Relaxed structures: In0.25Ga0.75N/In0.0625Al0.3125Ga0.625N on Al0.0625Ga0.9375N(10−10)

Each layer is strained to the substrate's lattice, and an alloy is one quasirandom cell.

Bulk In0.25Ga0.75N, strained in its (10-10) plane (12 Ga, 4 In and 16 N atoms), relaxed in r2SCAN+rVV10:
32
Lattice="10.336 0 0 0 6.354 0 0 -3.177 5.7935" pbc="T T T"
N 5.813 1.507 0.855
Ga 3.868 1.581 0.928
Ga 9.026 1.598 0.935
N 0.597 1.689 0.873
N 0.645 4.667 0.891
Ga 9.076 4.746 0.956
Ga 3.818 4.775 0.957
N 5.73 4.856 1.004
N 3.305 0.018 1.846
Ga 6.483 0.001 1.899
N 8.455 -0.006 1.933
Ga 1.283 3.167 1.914
In 1.223 0.015 1.951
N 3.243 3.164 1.954
In 6.425 3.17 1.985
N 8.537 3.174 1.972
N 5.983 -0.082 3.758
In 3.877 -0.015 3.85
N 0.706 3.18 3.819
Ga 9.022 -0.018 3.865
Ga 3.761 3.19 3.888
Ga 9.113 3.184 3.85
N 5.672 3.285 3.917
N 0.618 -0.01 3.96
Ga 6.474 -1.603 4.825
N 8.421 -1.616 4.841
N 3.153 -1.661 4.926
Ga 1.241 -1.594 4.856
Ga 1.239 1.588 4.852
In 6.477 1.62 4.867
N 8.581 1.602 4.85
N 3.174 1.662 4.916

Bulk In0.0625Al0.3125Ga0.625N, strained in its (10-10) plane (5 Al, 10 Ga, 1 In and 16 N atoms), relaxed in r2SCAN+rVV10:
32
Lattice="10.336 0 0 0 6.354 0 0 -3.177 5.5022" pbc="T T T"
N 5.854 1.547 0.905
N 0.645 1.553 0.923
Ga 3.871 1.577 0.933
Ga 9.034 1.582 0.906
N 0.607 4.804 0.936
In 3.903 4.775 0.923
N 6.018 4.802 0.896
Al 9.023 4.777 0.914
Al 1.236 0.009 1.84
Al 6.506 0.009 1.84
N 8.394 -0.024 1.818
Ga 1.238 3.17 1.838
Ga 6.507 3.162 1.839
N 8.454 3.206 1.814
N 3.116 0.091 1.892
N 3.181 3.084 1.888
N 0.635 -0.01 3.634
Ga 3.883 0.01 3.654
N 5.878 0.006 3.661
Ga 9.023 -0.006 3.669
N 0.626 3.189 3.677
Ga 3.883 3.164 3.667
N 5.864 3.168 3.706
Ga 9.022 3.186 3.678
N 3.176 1.584 4.479
Ga 1.29 -1.584 4.585
N 3.257 -1.587 4.584
Al 6.439 -1.588 4.585
N 8.334 -1.584 4.587
Ga 1.24 1.586 4.575
Al 6.505 1.586 4.573
N 8.399 1.587 4.615

A superlattice of the two layers (10 Al, 44 Ga, 10 In and 64 N atoms), relaxed in r2SCAN:
128
Lattice="10.336 0 0 0 6.354 0 0 0 22.5912" pbc="T T T"
N 5.821 1.497 0.827
N 5.818 4.852 0.796
Ga 3.885 1.598 0.933
N 0.62 1.703 0.883
N 0.615 4.646 0.884
Ga 3.889 4.753 0.948
Ga 9.035 1.607 0.968
Ga 9.034 4.74 0.962
N 3.322 0.002 1.8
Ga 6.499 6.335 1.831
Ga 1.288 3.177 1.928
In 6.431 3.189 1.916
N 8.47 6.35 1.948
In 1.228 6.351 1.924
N 3.261 3.174 1.958
N 8.538 3.174 2.002
N 5.986 6.249 3.701
N 0.711 3.182 3.826
In 3.88 6.333 3.812
Ga 3.778 3.192 3.873
Ga 9.115 3.184 3.861
N 5.692 3.287 3.867
N 0.636 6.342 3.946
Ga 9.035 6.335 3.863
Ga 1.248 1.589 4.84
In 6.477 1.606 4.819
N 8.581 1.597 4.849
Ga 6.483 4.748 4.801
N 8.428 4.742 4.842
N 3.186 1.657 4.875
N 3.164 4.694 4.903
Ga 1.25 4.759 4.854
N 5.819 4.687 6.636
N 0.647 1.5 6.673
Ga 3.829 1.603 6.698
Ga 9.075 1.571 6.739
Ga 3.874 4.758 6.694
Ga 9.03 4.779 6.719
N 0.604 4.862 6.667
N 5.746 1.679 6.77
N 3.303 3.187 7.592
N 3.253 0.005 7.688
Ga 6.491 3.178 7.681
N 8.461 3.176 7.72
Ga 1.287 6.352 7.687
N 8.527 6.352 7.745
In 1.221 3.19 7.761
In 6.417 6.351 7.781
N 0.691 0.021 9.579
Ga 3.761 0.029 9.6
Ga 9.103 0.014 9.612
In 3.88 3.136 9.588
N 5.99 3.102 9.559
Ga 9.019 3.16 9.647
N 5.681 0.097 9.743
N 0.614 3.151 9.786
N 3.107 4.847 10.501
N 8.411 1.561 10.595
Ga 1.186 4.795 10.631
N 3.171 1.498 10.703
Ga 1.247 1.553 10.663
Ga 6.466 1.584 10.65
In 6.522 4.788 10.688
N 8.629 4.788 10.651
N 0.626 1.533 12.509
Ga 3.858 1.56 12.519
N 5.845 1.559 12.534
Ga 9.026 1.575 12.465
N 0.639 4.818 12.53
In 3.819 4.796 12.47
Al 9.075 4.784 12.499
N 5.918 4.802 12.702
Al 1.239 0.017 13.45
Ga 1.238 3.157 13.417
N 8.448 3.209 13.374
N 8.38 6.326 13.39
Al 6.489 0.024 13.495
N 3.108 0.099 13.515
N 3.176 3.082 13.467
Ga 6.492 3.156 13.495
N 0.624 6.346 15.232
Ga 3.882 0.014 15.269
N 5.876 0.024 15.304
N 0.621 3.187 15.26
Ga 3.877 3.167 15.261
N 5.856 3.161 15.346
Ga 9.017 3.184 15.26
Ga 9.012 6.351 15.258
N 3.174 1.591 16.099
Ga 1.238 1.587 16.173
Al 6.499 1.591 16.203
N 8.396 1.59 16.212
Ga 1.285 4.77 16.176
N 3.253 4.768 16.193
Al 6.433 4.769 16.196
N 8.33 4.768 16.175
N 0.609 1.624 18.036
N 6.008 1.628 18.011
Al 9.027 1.6 18.017
N 0.643 4.733 18.014
N 5.853 4.726 18.009
Ga 3.87 4.757 18.048
Ga 9.031 4.759 18.005
In 3.89 1.595 18.059
N 8.46 0.03 18.926
Al 1.235 3.19 18.927
Al 6.502 3.187 18.937
N 8.39 3.151 18.919
Ga 6.507 6.342 18.931
N 3.114 3.281 19.022
N 3.176 6.248 19.037
Ga 1.233 6.342 18.952
N 0.628 3.177 20.7
N 5.874 3.176 20.743
N 5.857 0 20.768
Ga 9.021 0.002 20.804
Ga 3.887 3.197 20.787
Ga 9.016 3.173 20.777
Ga 3.882 6.33 20.825
N 0.631 6.352 20.805
Al 6.447 4.772 21.64
Ga 1.283 1.619 21.666
N 3.24 1.604 21.691
Al 6.443 1.579 21.651
N 8.338 1.594 21.723
Ga 1.281 4.732 21.671
N 3.23 4.746 21.735
N 8.342 4.758 21.712
